Relaxed structures: C2/m TiO(20-1) on Fm-3m Cu(100)

3 cells of TiO(20-1) on 13 of Cu(100), with [132] along [015]; the film is strained by +3.9% and +2.6% in the plane and −2.0% along its normal. The learned potential PET-MAD placed the film on the substrate, for up to three pairs of terminations. DFT then relaxed up to 6 Å on each side of the interface, with the rest of the substrate held and the rest of the film rigid, and the same atoms of each slab alone.

The interface (91 Cu, 45 O and 45 Ti atoms), relaxed in r2SCAN+rVV10:
181
Lattice="-7.5718 -5.0479 0 5.0479 -7.5718 0 0 0 36" pbc="T T F"
Cu -2.524 -10.097 6.518
Cu 0 -10.097 6.518
Cu -5.048 -7.573 6.518
Cu -2.524 -7.573 6.518
Cu 0 -7.573 6.518
Cu 2.524 -7.573 6.518
Cu -5.048 -5.049 6.518
Cu -2.524 -5.049 6.518
Cu 0 -5.049 6.518
Cu 2.524 -5.049 6.518
Cu -2.524 -2.525 6.518
Cu 0 -2.525 6.518
Cu 0 -0.001 6.518
Cu -1.263 -11.359 8.236
Cu -3.787 -8.835 8.236
Cu -1.263 -8.835 8.236
Cu 1.261 -8.835 8.236
Cu -6.31 -6.311 8.236
Cu -3.787 -6.311 8.236
Cu -1.263 -6.311 8.236
Cu 1.261 -6.311 8.236
Cu 3.785 -6.311 8.236
Cu -3.787 -3.787 8.236
Cu -1.263 -3.787 8.236
Cu 1.261 -3.787 8.236
Cu -1.263 -1.263 8.236
Cu -2.523 -10.095 10.014
Cu 0.001 -10.095 10.014
Cu -5.047 -7.571 10.014
Cu -2.523 -7.571 10.014
Cu 0.001 -7.571 10.014
Cu 2.525 -7.571 10.014
Cu -7.571 -5.047 10.014
Cu -5.047 -5.047 10.014
Cu -2.523 -5.047 10.014
Cu 0.001 -5.047 10.014
Cu 2.525 -5.047 10.014
Cu -2.523 -2.523 10.014
Cu 0.001 -2.523 10.014
Cu -1.262 -11.358 11.768
Cu -3.786 -8.834 11.768
Cu -1.262 -8.834 11.768
Cu 1.262 -8.834 11.768
Cu -6.31 -6.31 11.768
Cu -3.786 -6.31 11.768
Cu -1.262 -6.31 11.768
Cu 1.262 -6.31 11.768
Cu 3.786 -6.31 11.768
Cu -3.786 -3.786 11.768
Cu -1.262 -3.786 11.768
Cu 1.262 -3.786 11.768
Cu -1.262 -1.262 11.768
Cu -2.519 -10.093 13.546
Cu 0.003 -10.091 13.535
Cu -2.531 -7.588 13.541
Cu 0 -7.573 13.534
Cu 5.042 -7.569 13.539
Cu -5.049 -5.057 13.532
Cu -2.523 -5.038 13.526
Cu 0.013 -5.05 13.534
Cu 2.526 -5.045 13.543
Cu -2.526 -2.51 13.548
Cu 0.015 -2.521 13.53
Cu -5.043 -7.575 13.555
Cu 2.531 -7.573 13.55
Cu -1.255 -11.363 15.268
Cu -3.765 -8.86 15.335
Cu -1.244 -8.83 15.321
Cu 1.232 -8.821 15.317
Cu -6.33 -6.31 15.314
Cu -3.782 -6.298 15.288
Cu -1.272 -6.318 15.257
Cu 1.262 -6.316 15.299
Cu 3.79 -6.295 15.317
Cu -3.784 -3.786 15.287
Cu -1.233 -3.772 15.264
Cu 1.259 -3.77 15.312
Cu -1.218 -1.275 15.305
Cu -0.029 -5.038 16.927
Cu -2.461 -2.538 16.945
Cu -5.036 -7.552 16.964
Cu -2.515 -7.558 17.039
Cu 2.516 -7.6 16.983
Cu -7.563 -5.044 17.04
Cu -2.516 -5.045 17.032
Cu -2.456 -10.14 17.097
Cu 0.011 -10.11 17.06
Cu -5.049 -5.018 17.053
Cu 2.514 -5.049 17.104
Cu -0.051 -7.478 17.192
Cu 0.094 -2.563 17.515
Ti -3.568 -10.688 19.375
Ti -0.951 -8.953 19.389
Ti -5.175 -8.188 19.408
Ti 1.494 -7.263 19.39
Ti -2.809 -6.398 19.377
Ti -6.702 -5.651 19.419
O 1.952 -5.17 19.408
Ti -0.083 -4.737 19.417
Ti -4.276 -3.838 19.37
Ti -1.937 -2.122 19.392
O 1.066 -9.353 19.5
O 3.613 -7.678 19.538
O -4.784 -5.991 19.477
O -2.246 -4.318 19.539
O -3.103 -8.535 19.553
Ti -1.296 -11.077 21.282
Ti -0.466 -6.857 21.286
Ti 0.382 -2.661 21.274
O -3.419 -10.652 21.403
O -1.136 -8.92 21.412
O -5.215 -8.116 21.422
O 1.508 -7.252 21.42
O -2.584 -6.439 21.405
O -7.023 -5.55 21.415
O -0.297 -4.713 21.418
O -4.379 -3.886 21.406
O -1.741 -2.235 21.407
Ti -3.224 -8.499 21.586
Ti 3.497 -7.658 21.581
Ti -2.398 -4.29 21.581
O -1.455 -11.041 23.386
Ti -3.577 -10.62 23.426
Ti -5.246 -8.095 23.432
Ti 1.48 -7.252 23.432
O -0.614 -6.838 23.39
Ti -2.74 -6.408 23.427
Ti -4.407 -3.887 23.426
O 0.234 -2.631 23.38
Ti -1.895 -2.201 23.428
O 1.026 -9.347 23.489
Ti -1.061 -8.933 23.463
O -4.862 -5.982 23.488
Ti -6.949 -5.572 23.463
O 1.867 -5.142 23.491
Ti -0.219 -4.728 23.462
Ti -3.118 -8.523 25.279
Ti 3.612 -7.681 25.279
Ti -2.277 -4.316 25.279
O -3.663 -10.601 25.434
O -1.08 -8.941 25.437
O -5.219 -8.092 25.441
O 1.512 -7.251 25.441
O -2.822 -6.395 25.434
O -6.969 -5.575 25.437
O -0.238 -4.734 25.437
O -4.377 -3.886 25.441
O -1.98 -2.188 25.434
Ti 0.965 -9.331 25.603
Ti -4.925 -5.965 25.603
Ti 1.806 -5.124 25.603
O -3.145 -8.516 27.38
O 3.585 -7.675 27.38
O -2.304 -4.309 27.38
O -1.513 -11.026 27.479
Ti -3.638 -10.609 27.471
Ti -1.075 -8.93 27.457
Ti -5.215 -8.104 27.481
Ti 1.516 -7.263 27.481
O -0.672 -6.819 27.479
Ti -2.797 -6.403 27.471
Ti -6.964 -5.565 27.457
Ti -0.234 -4.723 27.457
Ti -4.373 -3.897 27.481
O 0.169 -2.613 27.479
Ti -1.955 -2.196 27.471
Ti 1.163 -9.372 29.309
Ti -4.726 -6.007 29.309
Ti 2.004 -5.165 29.309
Ti -1.678 -11.039 29.418
Ti -0.837 -6.832 29.418
Ti 0.005 -2.626 29.418
O -3.571 -10.63 29.5
O -0.924 -8.961 29.501
O -5.485 -8.059 29.486
O 1.245 -7.218 29.486
O -2.73 -6.424 29.5
O -6.813 -5.596 29.501
O -0.083 -4.755 29.501
O -4.644 -3.852 29.486
O -1.889 -2.217 29.5

The strained slab of C2/m TiO(20-1) alone (45 O and 45 Ti atoms), relaxed in r2SCAN+rVV10:
90
Lattice="-7.5718 -5.0479 0 5.0479 -7.5718 0 0 0 24" pbc="T T F"
O 1.145 -9.366 6.841
O -4.745 -6.001 6.84
O 1.986 -5.159 6.84
O -2.989 -8.54 6.904
O 3.743 -7.7 6.902
O -2.147 -4.334 6.902
Ti -3.467 -10.633 7.174
Ti -0.871 -8.967 7.18
Ti -5.12 -8.113 7.214
Ti 1.611 -7.272 7.214
Ti -2.625 -6.425 7.175
Ti -6.761 -5.601 7.18
Ti -0.03 -4.76 7.18
Ti -4.278 -3.906 7.214
Ti -1.783 -2.219 7.174
Ti -1.285 -11.069 8.946
Ti -0.443 -6.862 8.946
Ti 0.398 -2.656 8.946
O -3.424 -10.641 9.114
O -1.029 -8.933 9.139
Ti -3.12 -8.514 9.07
O -5.15 -8.107 9.124
Ti 3.61 -7.673 9.068
O 1.581 -7.266 9.124
O -2.583 -6.434 9.114
O -6.918 -5.567 9.139
O -0.188 -4.726 9.139
Ti -2.279 -4.308 9.069
O -4.309 -3.901 9.124
O -1.742 -2.228 9.114
O -1.385 -11.049 11.064
Ti -3.51 -10.622 11.117
Ti -5.154 -8.105 11.114
Ti 1.576 -7.264 11.113
O -0.544 -6.842 11.064
Ti -2.669 -6.416 11.117
Ti -4.313 -3.898 11.113
O 0.298 -2.636 11.063
Ti -1.828 -2.209 11.117
O 1.103 -9.355 11.181
Ti -0.995 -8.94 11.157
O -4.787 -5.99 11.181
Ti -6.884 -5.574 11.157
O 1.944 -5.149 11.182
Ti -0.154 -4.733 11.157
Ti -3.034 -8.531 12.97
Ti 3.697 -7.69 12.97
Ti -2.193 -4.324 12.97
O -3.579 -10.61 13.124
O -0.995 -8.949 13.127
O -5.135 -8.1 13.131
O 1.596 -7.259 13.131
O -2.737 -6.403 13.124
O -6.885 -5.583 13.127
O -0.154 -4.742 13.127
O -4.293 -3.894 13.131
O -1.896 -2.196 13.124
Ti 1.049 -9.339 13.293
Ti -4.84 -5.973 13.293
Ti 1.89 -5.132 13.293
Ti -0.991 -8.938 15.148
O -3.061 -8.524 15.07
O 3.67 -7.683 15.07
Ti -6.88 -5.573 15.148
Ti -0.15 -4.731 15.148
O -2.22 -4.317 15.07
O -1.429 -11.034 15.169
Ti -3.554 -10.617 15.161
Ti -5.13 -8.112 15.171
Ti 1.6 -7.271 15.171
O -0.588 -6.828 15.169
Ti -2.712 -6.411 15.161
Ti -4.289 -3.905 15.171
O 0.254 -2.621 15.169
Ti -1.871 -2.204 15.161
Ti 1.247 -9.38 16.999
Ti -4.642 -6.015 16.999
Ti 2.088 -5.173 16.999
Ti -1.594 -11.047 17.108
Ti -0.752 -6.84 17.108
Ti 0.089 -2.634 17.108
O -3.487 -10.638 17.19
O -0.84 -8.969 17.191
O -5.401 -8.067 17.176
O 1.329 -7.226 17.176
O -2.646 -6.432 17.19
O -6.729 -5.604 17.191
O 0.001 -4.763 17.191
O -4.56 -3.86 17.176
O -1.804 -2.225 17.19

The interface (91 Cu, 45 O and 45 Ti atoms), relaxed in r2SCAN+rVV10:
181
Lattice="-7.5718 -5.0479 0 5.0479 -7.5718 0 0 0 38.4" pbc="T T F"
Cu -2.524 -10.097 7.526
Cu 0 -10.097 7.526
Cu -5.048 -7.573 7.526
Cu -2.524 -7.573 7.526
Cu 0 -7.573 7.526
Cu 2.524 -7.573 7.526
Cu -5.048 -5.049 7.526
Cu -2.524 -5.049 7.526
Cu 0 -5.049 7.526
Cu 2.524 -5.049 7.526
Cu -2.524 -2.525 7.526
Cu 0 -2.525 7.526
Cu 0 -0.001 7.526
Cu -1.263 -11.359 9.243
Cu -3.787 -8.835 9.243
Cu -1.263 -8.835 9.243
Cu 1.261 -8.835 9.243
Cu -6.31 -6.311 9.243
Cu -3.787 -6.311 9.243
Cu -1.263 -6.311 9.243
Cu 1.261 -6.311 9.243
Cu 3.785 -6.311 9.243
Cu -3.787 -3.787 9.243
Cu -1.263 -3.787 9.243
Cu 1.261 -3.787 9.243
Cu -1.263 -1.263 9.243
Cu -2.523 -10.095 11.021
Cu 0.001 -10.095 11.021
Cu -5.047 -7.571 11.021
Cu -2.523 -7.571 11.021
Cu 0.001 -7.571 11.021
Cu 2.525 -7.571 11.021
Cu -7.571 -5.047 11.021
Cu -5.047 -5.047 11.021
Cu -2.523 -5.047 11.021
Cu 0.001 -5.047 11.021
Cu 2.525 -5.047 11.021
Cu -2.523 -2.523 11.021
Cu 0.001 -2.523 11.021
Cu -1.262 -11.358 12.775
Cu -3.786 -8.834 12.775
Cu -1.262 -8.834 12.775
Cu 1.262 -8.834 12.775
Cu -6.31 -6.31 12.775
Cu -3.786 -6.31 12.775
Cu -1.262 -6.31 12.775
Cu 1.262 -6.31 12.775
Cu 3.786 -6.31 12.775
Cu -3.786 -3.786 12.775
Cu -1.262 -3.786 12.775
Cu 1.262 -3.786 12.775
Cu -1.262 -1.262 12.775
Cu -0.014 -10.093 14.543
Cu -2.531 -7.577 14.542
Cu -5.045 -5.051 14.549
Cu -2.533 -5.049 14.549
Cu 0.01 -5.044 14.542
Cu -2.517 -2.52 14.537
Cu -2.525 -12.615 14.564
Cu -2.535 -10.098 14.563
Cu -5.049 -7.582 14.554
Cu 0.009 -7.569 14.553
Cu 2.521 -7.56 14.55
Cu 2.535 -5.031 14.555
Cu 0.014 -2.516 14.558
Cu -1.261 -11.358 16.321
Cu -1.283 -8.827 16.299
Cu 1.273 -8.848 16.298
Cu -6.293 -6.31 16.317
Cu -3.795 -6.342 16.325
Cu -1.264 -6.307 16.272
Cu 1.278 -6.272 16.317
Cu 3.773 -6.3 16.332
Cu -3.799 -3.763 16.291
Cu -1.244 -3.778 16.281
Cu -1.266 -1.255 16.311
Cu -3.782 -8.811 16.369
Cu 1.27 -3.798 16.35
Cu 0.011 -7.553 17.926
Cu -2.534 -5.046 17.909
Cu -2.524 -10.093 18.037
Cu 0.008 -2.534 18.019
Cu -0.01 -10.057 18.074
Cu 2.515 -7.592 18.052
Cu -5.058 -7.546 18.109
Cu -0.04 -5.054 18.147
Cu -5.032 -5.012 18.068
Cu 2.519 -5.045 18.116
Cu -2.51 -2.552 18.076
Cu 0.008 -0.013 18.07
Cu -2.48 -7.54 18.196
Ti -0.295 -7.976 20.324
Ti -2.301 -4.64 20.322
Ti -6.226 -4.214 20.296
Ti 3.637 -8.37 20.394
Ti 0.645 -3.365 20.372
Ti -3.168 -9.299 20.469
O 2.486 -3.803 20.473
O -0.991 -9.764 20.61
O 1.643 -8.001 20.579
O -2.306 -7.489 20.554
O -0.383 -5.169 20.62
O -4.258 -4.601 20.585
O -1.638 -2.814 20.583
O -3.161 -11.392 20.676
O 0.552 -1.236 20.701
O -0.381 -7.548 22.386
O 0.397 -3.328 22.432
Ti -4.987 -8.845 22.529
Ti 1.772 -7.981 22.548
Ti -2.539 -7.186 22.509
Ti -0.064 -5.451 22.514
Ti -4.092 -4.653 22.538
O -6.247 -4.233 22.465
O 1.265 -10.083 22.637
Ti -0.808 -9.751 22.617
O -4.621 -6.727 22.612
Ti -6.703 -6.279 22.597
Ti 4.133 -6.304 22.598
O 2.043 -5.868 22.617
Ti -1.721 -2.893 22.599
Ti -2.878 -9.248 24.389
Ti -2.006 -5.072 24.42
Ti -1.187 -0.844 24.422
O -0.867 -9.673 24.589
O -4.984 -8.836 24.583
O 1.733 -7.994 24.591
O -2.626 -7.124 24.567
O 4.083 -6.272 24.612
O -0.018 -5.455 24.553
O -4.128 -4.639 24.584
O -1.79 -2.917 24.611
O 0.829 -1.246 24.589
Ti 1.14 -10.065 24.732
Ti -4.741 -6.702 24.73
Ti 1.957 -5.851 24.719
O -2.977 -9.238 26.508
O 3.754 -8.397 26.508
O -2.135 -5.031 26.508
Ti -0.879 -9.658 26.578
Ti 1.617 -7.973 26.598
Ti -2.587 -7.131 26.615
Ti 4.143 -6.29 26.615
Ti -0.038 -5.451 26.578
Ti -4.272 -4.608 26.598
Ti 2.459 -3.767 26.598
Ti -1.746 -2.925 26.615
Ti 0.803 -1.245 26.578
O -1.338 -11.753 26.655
O -0.496 -7.546 26.655
O 0.345 -3.34 26.655
Ti 1.267 -10.084 28.645
O -0.84 -9.671 28.605
O 1.599 -7.967 28.606
O -2.566 -7.135 28.605
Ti -4.622 -6.719 28.645
O -6.729 -6.306 28.605
O 4.165 -6.293 28.605
Ti 2.108 -5.878 28.645
O 0.002 -5.465 28.605
O -4.29 -4.601 28.606
O 2.44 -3.76 28.606
O -1.725 -2.928 28.605
Ti -1.37 -11.749 28.767
Ti -0.529 -7.543 28.767
Ti 0.313 -3.336 28.767
Ti -4.996 -8.848 30.547
Ti 1.735 -8.007 30.547
Ti -2.561 -7.137 30.519
Ti 4.17 -6.296 30.519
Ti -4.154 -4.642 30.547
Ti -1.72 -2.931 30.519
Ti -0.951 -9.661 30.583
Ti -0.109 -5.454 30.583
Ti 0.732 -1.248 30.583
O 1.188 -10.08 30.852
O -2.954 -9.248 30.906
O 3.776 -8.407 30.906
O -4.701 -6.715 30.852
O 2.03 -5.873 30.852
O -2.113 -5.041 30.906

The strained slab of C2/m TiO(20-1) alone (45 O and 45 Ti atoms), relaxed in r2SCAN+rVV10:
90
Lattice="-7.5718 -5.0479 0 5.0479 -7.5718 0 0 0 24" pbc="T T F"
O -0.931 -9.713 6.762
O -6.781 -6.104 6.752
O -4.12 -4.607 6.812
O -3.108 -11.368 6.896
O -4.994 -8.742 6.874
O 1.73 -8.016 6.858
O -2.246 -7.259 6.901
Ti -6.013 -4.172 6.921
O -1.32 -2.975 6.872
Ti 0.73 -3.026 6.949
Ti -0.22 -7.806 6.966
O -0.202 -5.55 7.002
Ti -3.064 -9.229 7.084
Ti 3.688 -8.29 7.068
Ti -2.172 -5.029 7.05
Ti -0.687 -9.646 8.829
Ti -6.592 -6.338 8.826
Ti -4.058 -4.619 8.843
Ti -3.357 -11.325 8.895
Ti -4.915 -8.833 8.88
Ti 1.819 -8.013 8.873
O -0.3 -7.543 8.929
Ti -2.505 -7.146 8.898
Ti 0.099 -5.497 8.874
O -6.185 -4.209 8.852
O 0.524 -3.454 8.882
Ti -1.617 -2.926 8.871
O -4.561 -6.705 8.991
O 2.148 -5.88 9.002
O -3.705 -2.521 8.983
Ti -2.78 -9.263 10.736
Ti -1.944 -5.055 10.732
Ti -1.097 -0.861 10.735
O -0.789 -9.66 10.897
O -4.886 -8.847 10.927
O 1.858 -8.006 10.927
O -2.582 -7.114 10.923
O -6.682 -6.307 10.894
O 4.152 -6.279 10.921
O 0.051 -5.458 10.911
O -4.033 -4.638 10.915
O -1.736 -2.916 10.909
Ti 1.194 -10.063 11.098
Ti -4.698 -6.689 11.098
Ti 2.04 -5.855 11.108
O -2.908 -9.239 12.838
O -2.067 -5.032 12.838
O -1.225 -0.825 12.838
Ti -3.36 -11.339 12.945
Ti -0.81 -9.658 12.908
Ti -5.044 -8.815 12.928
Ti 1.686 -7.974 12.928
Ti -2.518 -7.132 12.945
Ti -6.699 -6.293 12.908
Ti 0.031 -5.452 12.908
Ti -4.203 -4.609 12.928
Ti -1.677 -2.926 12.945
O -1.269 -11.754 12.986
O -0.427 -7.547 12.986
O 0.414 -3.341 12.986
O -3.338 -11.342 14.935
O -0.771 -9.672 14.935
O -5.062 -8.809 14.936
O 1.668 -7.967 14.936
O -2.497 -7.135 14.935
O -6.66 -6.307 14.935
O 0.071 -5.465 14.935
O -4.221 -4.602 14.936
O -1.656 -2.929 14.935
Ti -4.554 -6.719 14.976
Ti 2.177 -5.878 14.976
Ti -3.712 -2.513 14.976
Ti -1.301 -11.75 15.097
Ti -0.46 -7.543 15.097
Ti 0.381 -3.337 15.097
Ti -3.333 -11.345 16.849
Ti -2.492 -7.138 16.849
Ti -1.651 -2.931 16.849
Ti -0.882 -9.661 16.913
Ti -4.927 -8.849 16.877
Ti 1.804 -8.007 16.877
Ti -0.04 -5.455 16.913
Ti -4.085 -4.642 16.877
Ti 0.801 -1.248 16.913
O 1.257 -10.081 17.182
O -2.885 -9.248 17.236
O -4.632 -6.715 17.182
O 2.099 -5.874 17.182
O -2.044 -5.042 17.236
O -1.203 -0.835 17.236
